Relaxed structures from a DFT study of interstitial H in amorphous In-Zn oxide (In:Zn = 2:1)

They can include metastable forms and reference structures, such as a clean host or a free molecule. Learned potentials proposed many of the starting structures, and made any amorphous part.

A periodic cell (HIn48O96Zn24, charge -1), relaxed in r2SCAN:
169
Lattice="12.9793 0 0 0 12.9793 0 0 0 12.9793" pbc="T T T"
O 10.544 5.147 0.104
In 7.361 1.493 0.218
Zn 10.335 3.234 0.415
O 0.366 1.741 0.52
In 12.544 10.983 0.488
In 4.265 7.597 0.59
In 10.306 8.62 0.6
O 10.916 12.464 0.562
O 4.692 5.571 0.729
O 2.158 7.009 0.727
Zn 7.668 6.765 0.801
O 12.043 7.26 0.811
Zn 7.115 9.904 0.803
O 8.966 10.411 0.778
O 5.282 1.228 0.869
O 8.52 2.998 0.932
In 2.629 4.894 1.147
O 6.294 8.159 1.081
O 3.977 9.644 1.148
Zn 1.954 0.554 1.304
O 7.737 0.075 1.75
In 5.642 12.32 1.83
O 11.417 9.866 1.904
O 0.761 12.019 1.915
In 0.269 3.143 2.025
Zn 0.644 7.375 1.98
O 9.273 7.357 1.961
In 2.312 10.503 2.063
O 11.188 3.697 2.197
In 9.675 11.929 2.249
O 3.479 12.363 2.227
In 10.817 5.876 2.262
H 6.089 3.236 2.449
O 2.214 2.076 2.507
Zn 7.763 3.816 2.474
O 0.917 5.11 2.525
O 7.271 5.713 2.577
In 4.38 2.209 2.746
O 6.463 10.571 2.705
In 5.259 5.547 2.879
O 3.671 4.254 2.989
O 3.987 7.266 2.984
In 5.106 9.043 2.955
O 1.165 8.99 3.07
O 9.877 0.818 3.395
O 12.163 7.088 3.512
Zn 12.841 12.785 3.505
O 5.633 0.626 3.628
O 12.687 1.806 3.64
In 7.723 0.899 3.842
In 12.053 9.346 3.785
In 8.362 7.098 3.947
In 10.7 2.642 4.015
O 3.541 10.164 4.008
O 11.454 11.544 3.974
O 9.707 5.506 4.104
O 8.573 11.732 4.074
Zn 3.309 12.465 4.137
O 8.335 2.992 4.194
Zn 2.605 8.181 4.284
O 6.487 8.183 4.341
In 0.393 5.657 4.5
In 7.47 10.111 4.593
O 9.206 8.913 4.713
In 1.442 2.111 4.814
O 3.616 2.07 4.826
O 1.361 12.914 4.816
O 5.64 4.88 4.913
O 11.92 4.174 5.071
In 10.129 12.486 5.313
O 1.65 4.229 5.425
Zn 7.543 4.366 5.377
In 3.752 4.117 5.51
O 1.418 7.178 5.642
O 3.968 8.181 5.85
O 12.027 9.276 5.831
O 10.707 1.477 5.935
O 7.681 6.292 5.929
O 8.034 0.574 6.016
In 5.628 6.861 5.984
O 3.595 12.315 6.045
In 10.407 5.133 6.084
In 4.061 10.255 6.113
O 6.246 10.656 6.213
Zn 4.266 1.207 6.422
In 10.113 9.109 6.586
Zn 0.503 8.579 6.8
In 1.497 12.155 6.78
O 0.819 2.202 6.991
O 8.803 3.995 6.977
O 4.106 5.628 6.988
O 10.191 7.001 6.979
Zn 2.819 7.059 7.044
O 1.89 10.072 7.02
O 9.895 11.204 6.959
Zn 6.792 12.493 7.031
In 9.088 1.951 7.235
Zn 0.679 4.241 7.231
Zn 12.094 1.4 7.283
O 3.591 2.883 7.327
O 12.608 12.525 7.632
Zn 8.113 7.062 7.664
O 5.372 0.619 7.839
O 11.825 4.718 7.886
O 6.053 7.561 7.944
O 8.468 9.084 8.052
In 6.403 9.651 8.236
O 4.373 10.386 8.267
O 0.076 7.677 8.5
O 2.297 12.951 8.641
O 10.814 1.894 8.696
In 2.119 2.1 8.712
O 6.237 3.828 8.67
O 1.895 4.829 8.71
In 4.135 4.387 8.76
In 11.194 6.624 8.765
O 7.055 11.591 8.793
O 8.054 1.292 8.915
Zn 8.032 4.455 8.862
O 2.96 7.746 8.922
In 9.116 11.242 8.851
In 2.47 9.776 9.095
In 4.251 12.32 9.163
In 6.101 1.909 9.44
O 8.699 6.318 9.415
Zn 1.399 6.521 9.462
O 10.57 8.526 9.53
In 12.559 12.267 9.639
In 11.59 3.519 9.776
O 0.602 10.406 9.772
In 4.894 7.497 9.909
O 3.796 2.437 10.004
O 0.53 2.473 10.112
O 10.476 12.345 10.089
O 9.273 3.703 10.204
In 8.526 8.404 10.333
O 6.413 8.843 10.284
In 9.468 1.481 10.425
In 12.343 8.918 10.44
O 11.472 5.49 10.541
O 4.578 5.55 10.453
O 5.451 0.183 10.642
O 3.33 11.014 10.687
O 8.49 10.511 10.76
Zn 6.905 11.847 11.057
O 0.643 7.368 11.16
In 9.208 5.452 11.462
O 6.253 2.628 11.609
O 3.83 8.362 11.633
O 0.022 12.435 11.64
Zn 1.904 11.825 11.715
O 8.337 0.247 11.762
O 10.94 2.263 11.759
In 1.534 2.628 11.943
In 4.371 1.535 11.971
In 5.5 4.551 12.041
In 9.762 11.505 12.041
O 9.15 7.569 12.123
O 11.343 9.891 12.057
Zn 4.48 10.202 12.126
O 2.538 0.616 12.331
O 7.303 5.528 12.32
In 12.489 5.874 12.338
Zn 1.887 8.375 12.276
Zn 11.957 0.855 12.571
O 3.41 3.391 12.697
O 6.006 11.204 12.762
O 0.83 4.391 12.897
O 1.468 10.175 12.938

A periodic cell (HIn48O96Zn24, charge -1), relaxed in HSE06:
169
Lattice="12.9793 0 0 0 12.9793 0 0 0 12.9793" pbc="T T T"
O 10.537 5.138 0.096
In 7.343 1.498 0.212
Zn 10.321 3.234 0.416
O 0.362 1.76 0.522
In 12.541 10.975 0.498
In 4.272 7.592 0.593
In 10.308 8.613 0.609
O 10.912 12.447 0.561
O 4.692 5.575 0.701
O 2.167 7.008 0.737
Zn 7.664 6.771 0.809
O 12.031 7.235 0.805
Zn 7.112 9.924 0.807
O 8.977 10.419 0.791
O 5.274 1.223 0.857
O 8.509 2.979 0.932
In 2.626 4.896 1.122
O 6.292 8.171 1.079
O 3.968 9.626 1.149
Zn 1.96 0.552 1.3
O 7.727 0.092 1.751
In 5.638 12.341 1.843
O 11.461 9.819 1.893
O 0.767 12.011 1.914
In 0.271 3.132 2.041
O 9.278 7.348 1.964
Zn 0.636 7.374 1.97
In 2.312 10.491 2.044
O 11.19 3.699 2.209
In 9.629 11.978 2.227
O 3.485 12.337 2.229
In 10.818 5.875 2.271
H 6.07 3.239 2.432
O 2.213 2.042 2.535
Zn 7.761 3.821 2.466
O 0.93 5.072 2.53
O 7.252 5.716 2.587
O 6.442 10.585 2.706
In 4.37 2.213 2.756
O 3.67 4.242 2.924
In 5.243 5.533 2.867
In 5.105 9.043 2.946
O 4.005 7.265 2.979
O 1.176 8.994 3.064
O 9.869 0.827 3.401
O 12.189 7.069 3.498
Zn 12.849 12.78 3.512
O 5.65 0.659 3.615
O 12.697 1.812 3.657
In 12.082 9.349 3.772
In 7.725 0.919 3.853
In 8.344 7.1 3.942
In 10.716 2.634 4.022
O 3.547 10.154 4.015
O 11.456 11.54 3.971
O 9.706 5.538 4.112
O 8.57 11.735 4.064
Zn 3.266 12.419 4.134
O 8.329 3.001 4.192
Zn 2.615 8.182 4.285
O 6.48 8.196 4.333
In 0.402 5.64 4.489
In 7.455 10.123 4.58
O 9.159 8.91 4.722
In 1.458 2.11 4.819
O 3.624 2.099 4.84
O 1.357 12.919 4.844
O 5.605 4.892 4.906
O 11.9 4.191 5.071
In 10.124 12.47 5.302
O 1.657 4.223 5.422
Zn 7.529 4.372 5.373
In 3.751 4.115 5.556
O 1.424 7.166 5.636
O 12.009 9.237 5.802
O 10.708 1.45 5.937
O 7.662 6.291 5.927
O 3.971 8.186 5.857
O 8.042 0.578 6.016
In 5.625 6.871 5.977
O 3.6 12.303 6.035
In 10.394 5.143 6.083
In 4.077 10.253 6.117
O 6.253 10.653 6.212
Zn 4.253 1.198 6.432
In 10.1 9.101 6.558
Zn 0.497 8.575 6.787
In 1.515 12.158 6.797
O 0.825 2.206 7.002
O 8.809 3.985 6.969
O 4.127 5.628 7.004
O 10.182 6.999 6.991
Zn 2.83 7.05 7.046
O 1.889 10.081 7.026
O 9.915 11.191 6.956
Zn 6.8 12.497 7.037
In 9.099 1.947 7.232
Zn 0.685 4.241 7.246
Zn 12.099 1.389 7.291
O 3.592 2.884 7.347
Zn 8.104 7.067 7.669
O 12.645 12.531 7.667
O 5.377 0.615 7.844
O 11.82 4.723 7.887
O 6.051 7.588 7.923
O 8.484 9.092 8.058
In 6.415 9.657 8.236
O 4.383 10.397 8.265
O 0.072 7.676 8.492
O 2.34 12.968 8.621
O 10.812 1.898 8.701
In 2.12 2.097 8.722
O 6.229 3.822 8.691
O 1.915 4.866 8.694
In 4.136 4.387 8.774
In 11.208 6.625 8.758
In 9.126 11.201 8.845
O 7.082 11.588 8.789
O 8.054 1.34 8.919
Zn 8.036 4.436 8.87
O 2.967 7.771 8.926
In 2.472 9.79 9.085
In 4.263 12.32 9.165
In 6.093 1.909 9.439
O 8.668 6.318 9.425
Zn 1.402 6.545 9.467
O 10.576 8.493 9.562
In 12.526 12.213 9.648
In 11.579 3.524 9.77
O 0.592 10.38 9.768
In 4.894 7.507 9.899
O 3.791 2.448 10.003
O 0.544 2.525 10.113
O 10.462 12.318 10.079
O 9.288 3.712 10.216
In 8.529 8.395 10.34
O 6.424 8.828 10.262
In 9.467 1.484 10.423
O 4.61 5.564 10.442
O 11.481 5.49 10.531
In 12.338 8.906 10.457
O 5.445 0.198 10.637
O 3.322 11.013 10.676
O 8.498 10.501 10.763
Zn 6.914 11.864 11.065
O 0.634 7.374 11.169
In 9.212 5.463 11.46
O 6.231 2.641 11.617
O 3.845 8.352 11.64
O 0.015 12.429 11.627
Zn 1.9 11.832 11.712
O 8.341 0.256 11.765
O 10.929 2.242 11.759
In 1.518 2.645 11.948
In 4.357 1.557 11.97
In 5.524 4.573 12.029
In 9.764 11.491 12.039
O 9.156 7.576 12.127
O 11.345 9.892 12.064
Zn 4.474 10.198 12.129
O 2.533 0.625 12.327
O 7.322 5.525 12.327
In 12.473 5.863 12.333
Zn 1.899 8.367 12.281
Zn 11.963 0.847 12.573
O 3.38 3.388 12.689
O 6.002 11.207 12.757
O 0.829 4.411 12.885
O 1.462 10.178 12.938

A periodic cell (HIn48O96Zn24, charge -1), relaxed in r2SCAN:
169
Lattice="12.9793 0 0 0 12.9793 0 0 0 12.9793" pbc="T T T"
O 10.647 5.122 0.093
In 7.472 1.563 0.237
O 0.51 1.818 0.413
Zn 10.446 3.197 0.395
In 4.261 7.729 0.513
In 12.561 11.01 0.459
O 4.72 5.744 0.608
O 2.164 7.065 0.643
In 10.335 8.634 0.599
O 10.951 12.539 0.551
Zn 7.657 6.812 0.703
O 12.087 7.256 0.766
Zn 7.194 9.946 0.793
O 9.037 10.471 0.793
O 8.611 3.097 0.93
O 5.394 1.349 0.97
In 2.7 4.953 0.993
O 6.326 8.228 1.025
O 4.027 9.747 1.11
Zn 1.993 0.551 1.298
O 7.733 0.101 1.737
In 5.642 12.303 1.747
Zn 0.692 7.38 1.94
O 11.512 9.831 1.869
O 0.77 12.031 1.895
In 0.445 3.139 1.987
O 9.325 7.326 1.952
O 11.367 3.667 2.136
In 2.329 10.526 2.057
In 10.886 5.84 2.182
O 3.499 12.354 2.156
In 9.684 12.092 2.258
O 7.194 5.781 2.449
Zn 8.167 4.058 2.515
O 1.041 5.13 2.491
O 2.252 2.016 2.57
O 3.882 4.128 2.606
O 6.521 10.585 2.68
In 4.412 2.155 2.82
In 5.185 5.678 2.751
O 3.934 7.389 2.88
In 5.144 9.088 2.927
O 1.189 8.992 3.067
O 9.687 1.118 3.411
O 12.15 7.044 3.481
Zn 12.893 12.742 3.518
O 12.801 1.787 3.607
O 5.479 0.44 3.655
O 7.019 2.986 3.655
In 12.053 9.291 3.737
O 9.493 5.122 3.786
In 7.569 0.941 3.85
In 8.323 6.994 3.871
O 11.322 11.692 3.86
In 10.955 2.647 4.011
O 3.612 10.227 3.999
O 8.547 11.808 4.059
Zn 3.548 12.461 4.13
Zn 2.632 8.208 4.272
O 6.512 8.179 4.346
In 0.416 5.648 4.49
In 7.521 10.12 4.567
O 9.191 8.807 4.665
In 1.539 2.066 4.814
O 5.235 5.278 4.78
O 1.43 12.866 4.77
O 3.659 2.168 4.879
O 11.825 4.319 5.066
Zn 6.922 4.191 5.175
In 10.046 12.574 5.338
O 1.679 4.228 5.44
O 1.44 7.186 5.61
In 3.806 4.103 5.783
O 7.687 5.963 5.849
O 12.007 9.262 5.77
O 10.754 1.494 5.898
O 3.954 8.229 5.854
O 8.084 0.692 5.992
In 10.014 4.906 5.997
In 5.618 6.939 5.975
In 4.107 10.311 6.116
O 3.662 12.382 6.09
O 6.316 10.694 6.208
O 5.92 3.03 6.35
Zn 4.511 1.358 6.432
In 10.096 9.037 6.535
Zn 0.535 8.619 6.731
In 1.53 12.166 6.73
O 0.782 2.154 6.928
O 10.094 6.858 6.889
O 9.873 11.153 6.884
Zn 2.832 7.042 7.018
O 1.911 10.088 6.992
In 9.082 2.316 7.107
Zn 6.913 12.602 7.087
Zn 0.645 4.202 7.201
O 4.135 5.634 7.218
Zn 12.056 1.357 7.297
H 6.005 3.328 7.286
O 3.484 2.825 7.513
Zn 8.108 6.962 7.612
O 12.622 12.498 7.613
O 5.398 0.597 7.937
O 11.844 4.643 7.91
O 6.145 7.588 7.874
O 8.512 9.053 8.029
In 6.468 9.695 8.196
O 4.416 10.378 8.269
O 0.059 7.7 8.406
O 10.788 1.971 8.646
In 11.255 6.551 8.625
In 1.986 1.964 8.691
O 2.225 12.84 8.686
O 8.131 1.374 8.772
O 1.767 4.832 8.77
In 9.219 11.197 8.825
O 7.162 11.625 8.807
O 6.077 3.769 8.897
O 2.954 7.771 8.89
In 3.902 4.342 8.968
In 2.474 9.799 9.072
In 4.229 12.32 9.158
Zn 7.7 4.548 9.372
O 8.533 6.305 9.44
Zn 1.374 6.578 9.41
In 6.252 1.794 9.511
O 10.553 8.378 9.505
In 12.664 12.284 9.631
In 11.64 3.518 9.776
O 0.593 10.372 9.75
In 4.886 7.522 9.85
O 0.434 2.324 10.1
O 10.543 12.344 10.058
O 3.382 2.469 10.231
O 6.417 8.862 10.228
In 9.522 1.471 10.335
O 9.192 3.701 10.264
In 8.514 8.373 10.314
In 12.293 8.915 10.387
O 11.432 5.51 10.517
O 4.559 5.606 10.494
O 5.441 0.179 10.666
O 8.564 10.487 10.746
O 3.337 11.037 10.665
Zn 6.967 11.841 11.014
O 0.636 7.409 11.095
In 9.312 5.471 11.496
O 6.3 2.609 11.611
O 3.827 8.446 11.552
O 0.075 12.424 11.648
O 8.361 0.285 11.711
O 10.963 2.257 11.717
In 1.712 2.656 11.784
Zn 1.961 11.835 11.762
In 5.505 4.557 12.047
O 11.348 9.902 12.034
In 9.804 11.54 12.031
In 4.446 1.53 12.055
O 9.142 7.581 12.143
Zn 4.518 10.264 12.077
O 7.337 5.515 12.23
Zn 1.878 8.427 12.2
In 12.564 5.889 12.275
O 2.646 0.579 12.381
Zn 12.069 0.907 12.524
O 3.586 3.436 12.688
O 0.98 4.441 12.717
O 6.063 11.239 12.726
O 1.488 10.192 12.935

A periodic cell (HIn48O96Zn24, charge -1), relaxed in HSE06:
169
Lattice="12.9793 0 0 0 12.9793 0 0 0 12.9793" pbc="T T T"
O 10.635 5.12 0.091
In 7.457 1.567 0.233
O 0.509 1.833 0.412
Zn 10.427 3.198 0.399
In 4.28 7.714 0.507
In 12.556 11.003 0.481
O 10.953 12.522 0.546
O 4.736 5.737 0.599
O 2.195 7.044 0.631
In 10.337 8.634 0.613
Zn 7.65 6.816 0.696
O 12.086 7.228 0.773
Zn 7.195 9.969 0.799
O 9.049 10.478 0.809
O 8.591 3.089 0.928
O 5.382 1.342 0.951
In 2.718 4.944 0.979
O 6.326 8.242 1.014
O 4.008 9.72 1.104
Zn 1.995 0.545 1.294
O 7.728 0.119 1.737
In 5.644 12.323 1.75
Zn 0.719 7.312 1.922
O 11.538 9.798 1.885
O 0.778 12.016 1.904
In 0.449 3.138 1.993
O 9.333 7.328 1.956
In 2.327 10.51 2.049
O 11.375 3.672 2.142
In 10.873 5.831 2.177
O 3.505 12.33 2.158
In 9.677 12.139 2.266
O 7.185 5.789 2.447
Zn 8.159 4.06 2.515
O 1.073 5.111 2.506
O 2.252 2.006 2.568
O 3.915 4.111 2.561
O 6.494 10.597 2.677
In 4.386 2.146 2.818
In 5.185 5.67 2.75
O 3.954 7.378 2.87
In 5.136 9.088 2.91
O 1.209 8.95 3.041
O 9.661 1.169 3.41
O 12.163 6.993 3.475
Zn 12.894 12.75 3.525
O 5.479 0.473 3.636
O 12.819 1.814 3.622
O 7.042 3.002 3.679
In 12.104 9.179 3.706
O 9.485 5.156 3.783
O 11.276 11.775 3.82
In 7.566 0.967 3.855
In 8.303 7.002 3.858
In 10.968 2.64 4.022
O 3.608 10.206 3.997
O 8.521 11.828 4.058
Zn 3.537 12.45 4.123
Zn 2.648 8.191 4.27
O 6.497 8.19 4.325
In 0.42 5.618 4.499
In 7.502 10.132 4.546
O 9.139 8.806 4.675
In 1.535 2.07 4.844
O 5.207 5.287 4.778
O 1.411 12.882 4.803
O 3.642 2.18 4.885
O 11.799 4.326 5.062
Zn 6.904 4.201 5.189
In 10.024 12.57 5.336
O 1.679 4.223 5.456
O 1.437 7.175 5.606
O 11.992 9.235 5.723
In 3.804 4.104 5.802
O 7.673 5.98 5.837
O 10.759 1.469 5.904
O 3.954 8.231 5.858
O 8.086 0.702 5.996
In 9.991 4.923 5.972
In 5.618 6.948 5.956
In 4.115 10.304 6.112
O 3.667 12.363 6.068
O 6.318 10.683 6.199
Zn 4.494 1.369 6.446
O 5.888 3.055 6.364
In 10.085 9.043 6.502
Zn 0.52 8.616 6.723
In 1.55 12.166 6.743
O 10.095 6.86 6.892
O 9.901 11.151 6.888
O 0.787 2.159 6.955
Zn 2.841 7.038 7.022
O 1.902 10.093 6.997
In 9.108 2.309 7.108
Zn 6.911 12.596 7.076
Zn 0.673 4.204 7.247
O 4.146 5.633 7.218
Zn 12.061 1.347 7.309
H 5.987 3.341 7.298
O 3.467 2.83 7.527
Zn 8.107 6.969 7.614
O 12.664 12.505 7.65
O 6.152 7.61 7.84
O 5.405 0.593 7.932
O 11.864 4.652 7.937
O 8.537 9.073 8.035
In 6.478 9.693 8.186
O 4.423 10.383 8.259
O 0.05 7.7 8.402
In 11.262 6.55 8.62
In 1.988 1.95 8.712
O 10.792 1.969 8.663
O 2.282 12.848 8.66
O 8.139 1.41 8.783
O 1.803 4.881 8.77
In 9.211 11.171 8.82
O 7.173 11.618 8.793
O 6.076 3.754 8.904
O 2.962 7.798 8.894
In 3.906 4.344 8.969
In 2.474 9.816 9.06
In 4.253 12.31 9.153
Zn 7.701 4.537 9.387
O 8.508 6.31 9.446
Zn 1.379 6.611 9.423
In 6.254 1.789 9.501
O 10.558 8.342 9.543
In 12.613 12.216 9.639
In 11.632 3.525 9.776
In 4.885 7.53 9.844
O 0.582 10.34 9.751
O 0.452 2.396 10.106
O 10.522 12.312 10.052
O 3.373 2.478 10.234
O 6.427 8.843 10.197
In 9.521 1.479 10.341
O 9.204 3.712 10.277
In 8.517 8.368 10.321
In 12.285 8.898 10.413
O 11.433 5.51 10.522
O 4.599 5.61 10.471
O 5.44 0.191 10.654
O 3.333 11.033 10.653
O 8.562 10.483 10.752
Zn 6.974 11.857 11.03
O 0.626 7.413 11.113
In 9.315 5.484 11.493
O 6.285 2.613 11.611
O 3.843 8.436 11.559
O 0.068 12.419 11.628
O 8.366 0.294 11.716
O 10.953 2.241 11.723
In 1.707 2.676 11.79
Zn 1.955 11.843 11.75
In 4.435 1.543 12.042
In 5.516 4.565 12.035
In 9.8 11.528 12.039
O 9.143 7.589 12.15
O 11.353 9.899 12.053
Zn 4.503 10.263 12.088
O 7.347 5.51 12.224
Zn 1.89 8.423 12.211
In 12.552 5.876 12.275
O 2.646 0.586 12.378
Zn 12.078 0.902 12.52
O 3.578 3.448 12.666
O 0.981 4.454 12.727
O 6.052 11.246 12.73
O 1.478 10.196 12.938

A periodic cell (In48O96Zn24), relaxed in r2SCAN:
168
Lattice="12.9793 0 0 0 12.9793 0 0 0 12.9793" pbc="T T T"
O 10.569 5.185 0.082
In 7.431 1.569 0.189
Zn 10.346 3.26 0.403
In 12.522 11.073 0.445
O 0.323 1.807 0.481
In 10.324 8.697 0.542
O 10.88 12.498 0.474
O 4.679 5.639 0.646
Zn 7.663 6.836 0.578
In 4.193 7.668 0.606
O 2.125 7.049 0.706
O 8.915 10.406 0.675
O 12.056 7.355 0.762
Zn 7.07 9.922 0.776
O 5.326 1.358 0.899
O 8.533 3.071 1.007
In 2.671 4.894 1.129
O 6.261 8.174 1.06
O 3.928 9.729 1.173
Zn 1.883 0.622 1.259
O 7.777 0.083 1.692
In 5.653 12.364 1.781
O 9.331 7.416 1.879
O 11.31 10.049 1.94
O 0.73 12.1 1.905
In 0.25 3.201 2.008
Zn 0.652 7.404 1.973
In 2.285 10.622 2.106
In 9.694 11.869 2.135
O 11.155 3.741 2.222
In 10.859 5.934 2.186
O 7.338 5.716 2.328
O 3.491 12.498 2.273
O 2.182 2.205 2.383
O 1.039 5.117 2.541
Zn 8.349 4.096 2.605
In 4.264 2.07 2.697
In 5.35 5.69 2.73
O 6.445 10.597 2.711
O 3.991 4.163 2.954
O 3.976 7.298 2.976
O 1.125 9.05 3.044
In 5.049 9.114 2.954
O 9.999 0.691 3.413
O 12.164 7.07 3.438
Zn 12.883 12.833 3.549
O 5.684 0.669 3.557
O 12.719 1.86 3.66
In 8.34 7.171 3.687
In 7.785 0.813 3.766
In 12.079 9.437 3.783
O 8.764 11.541 3.947
In 10.734 2.565 4.036
O 9.512 5.49 4.027
O 3.486 10.167 3.986
O 8.438 2.883 4.119
Zn 3.388 12.624 4.211
O 6.487 8.1 4.259
Zn 2.525 8.238 4.309
O 11.733 11.52 4.284
In 0.394 5.676 4.481
In 7.466 10.131 4.575
O 1.446 0.044 4.788
O 3.601 2.061 4.782
O 5.819 5.193 4.775
O 9.068 8.796 4.787
In 1.439 2.184 4.895
O 11.879 4.229 5.012
Zn 7.212 3.993 5.318
In 10.168 12.442 5.34
In 3.855 4.125 5.375
O 1.713 4.274 5.367
O 1.373 7.181 5.62
O 8.029 0.166 5.849
In 5.459 7 5.815
O 11.934 8.981 5.768
O 3.806 8.218 5.904
O 10.426 1.609 6.037
In 10.333 5.068 6.036
O 6.417 2.478 6.131
In 3.953 10.29 6.113
O 6.17 10.552 6.143
O 3.653 12.351 6.083
Zn 4.716 1.512 6.337
In 10.076 9.082 6.589
In 1.498 12.244 6.74
In 8.396 1.996 6.818
O 8.608 4.188 6.848
Zn 0.501 8.62 6.772
O 4.2 5.609 6.852
O 9.943 6.923 6.946
O 0.737 2.294 7.003
O 1.815 10.14 6.966
O 9.943 11.144 6.963
Zn 6.631 12.401 6.963
Zn 2.676 6.817 7.088
Zn 11.944 1.495 7.215
Zn 0.664 4.301 7.215
O 3.563 2.96 7.278
O 12.566 12.603 7.445
O 6.348 7.497 7.561
O 11.756 4.723 7.844
Zn 8.163 7.091 7.753
O 5.352 0.595 7.898
O 8.473 9.136 8.108
In 6.356 9.584 8.155
O 4.34 10.363 8.264
O 1.933 5.247 8.382
O 12.939 7.767 8.47
In 2.177 2.074 8.646
In 4.18 4.418 8.682
In 11.123 6.612 8.74
O 6.965 11.546 8.724
O 2.244 12.95 8.661
O 8.094 1.382 8.784
Zn 8.073 4.437 8.817
In 9.01 11.216 8.793
O 2.912 7.852 8.906
O 6.245 3.933 8.959
In 2.38 9.876 9.044
O 11.341 1.599 9.082
In 4.238 12.323 9.145
In 6.119 1.911 9.435
O 8.773 6.301 9.442
Zn 1.317 6.68 9.476
In 12.415 12.5 9.489
O 10.514 8.48 9.569
O 0.524 10.565 9.696
In 11.689 3.527 9.792
O 3.853 2.455 9.955
O 10.369 12.245 10.021
O 0.767 2.842 10.06
O 9.395 3.69 10.067
In 4.667 7.551 10.051
O 6.357 8.659 10.102
In 9.53 1.477 10.289
In 12.299 9.043 10.335
O 4.379 5.578 10.435
In 8.488 8.408 10.352
O 11.529 5.507 10.523
O 5.437 0.184 10.658
O 3.271 11.075 10.674
O 8.339 10.507 10.771
O 0.604 7.494 11.136
Zn 6.871 11.889 11.077
In 9.249 5.415 11.407
O 12.934 12.553 11.516
O 6.28 2.629 11.618
Zn 1.8 11.943 11.575
O 8.338 0.316 11.688
O 3.747 8.483 11.697
O 10.887 2.32 11.773
In 1.563 2.699 11.947
In 5.476 4.567 11.912
In 4.391 1.564 11.962
O 11.332 9.94 12.033
In 9.715 11.522 11.956
O 9.088 7.574 12.147
O 7.29 5.527 12.152
Zn 4.326 10.356 12.195
O 2.533 0.676 12.317
In 12.526 5.947 12.304
Zn 1.789 8.482 12.316
Zn 11.924 0.915 12.519
O 3.455 3.441 12.661
O 5.939 11.261 12.8
O 0.837 4.453 12.922
O 1.444 10.293 12.938
